Relaxed surfaces of CdGeO3 (R-3)

Miller indices refer to the conventional cell with roughly a = 5.1 Å, c = 14.9 Å. A slab's termination, or an adsorbate's site, needn't be the most stable one. Unless it was free, the lattice is the bulk crystal's, which may come from another functional.

A (11-23) slab (10 Cd, 10 Ge and 30 O atoms), relaxed in r2SCAN:
50
Lattice="5.8092 0 0 2.2492 8.5637 0 0 0 25.3079" pbc="T T F"
O 5.044 6.752 7.299
O 4.276 2.997 7.573
O 1.394 1.181 7.897
Cd 6.871 5.988 7.985
Cd 4.016 5.012 8.101
O 3.702 0.584 8.341
Ge 2.837 2.262 8.278
Ge 4.449 8.112 8.309
O 1.863 3.957 8.456
O 2.757 7.209 8.5
Cd 5.507 1.713 9.228
O 3.016 2.505 10.076
O 4.49 7.731 10.094
O 3.591 5.228 10.317
O 7.051 5.824 10.299
Ge 2.75 6.973 10.401
Ge 2.062 4.067 10.463
O 6.206 3.209 10.72
O 7.664 8.553 10.802
Cd 3.174 0.71 11.336
Cd 5.368 6.084 11.633
O 3.152 7.059 12.244
O 2.117 3.866 12.332
O 1.391 1.239 12.601
Ge 6.24 2.91 12.572
Ge 5.751 0.044 12.736
O 4.79 1.715 12.707
O 6.314 7.651 12.976
O 5.279 4.459 13.064
Cd 3.062 5.433 13.675
Cd 3.008 2.244 13.972
O 6.576 2.964 14.506
O 2.225 8.308 14.588
Ge 6.369 7.451 14.845
Ge 5.681 4.544 14.907
O 7.189 5.693 15.009
O 4.84 6.289 14.991
O 3.166 0.448 15.232
O 3.94 3.786 15.214
Cd 0.675 1.241 16.08
O 5.674 4.309 16.808
O 6.568 7.56 16.852
Ge 3.345 0.692 17.03
O 2.48 2.369 16.967
Ge 3.981 3.405 16.999
Cd 4.415 6.506 17.207
Cd 1.56 5.53 17.323
O 4.788 1.772 17.411
O 4.154 8.52 17.735
O 3.387 4.765 18.009

A (2-1-13) slab (10 Cd, 10 Ge and 30 O atoms), relaxed in r2SCAN:
50
Lattice="5.8092 0 0 2.2492 8.5637 0 0 0 26.2929" pbc="T T F"
O 4.784 5.867 7.231
O 2.423 2.96 7.545
O 3.389 0.144 7.66
Ge 5.58 7.011 8.208
Cd 3.126 5.093 8.314
Ge 2.946 1.606 8.525
O 7.255 6.697 8.671
Cd 6.49 3.321 8.822
O 1.503 1.276 9.53
O 4.419 1.943 9.518
O 4.569 7.162 9.748
Cd 7.853 8.432 9.795
O 5.254 4.602 9.946
O 2.646 3.867 10.139
Ge 4.241 3.369 10.893
Ge 5.042 6.188 11.157
Cd 1.811 1.025 11.73
O 6.743 6.22 11.719
O 5.795 2.754 11.801
O 4.055 5 12.045
O 5.298 0.155 12.07
Cd 1.661 4.217 12.064
O 3.445 2.357 12.25
O 4.87 7.642 12.371
Ge 4.969 1.699 13.149
Ge 6.65 7.455 13.144
O 0.939 1.512 13.922
O 2.364 6.797 14.043
O 4.072 0.436 14.223
O 1.754 4.154 14.247
Cd 4.148 4.938 14.228
O 5.824 6.4 14.491
O 4.876 2.935 14.574
Cd 3.998 8.13 14.562
Ge 6.576 2.966 15.135
Ge 1.569 5.786 15.4
O 3.163 5.287 16.154
O 6.364 4.552 16.347
Cd 3.765 0.723 16.498
O 1.24 1.992 16.544
O 7.199 7.211 16.774
O 4.307 7.878 16.763
Cd 5.129 5.833 17.471
O 4.363 2.458 17.622
Ge 2.863 7.549 17.768
Cd 2.683 4.062 17.979
Ge 6.038 2.143 18.085
O 0.171 0.447 18.633
O 3.386 6.195 18.748
O 1.025 3.287 19.062
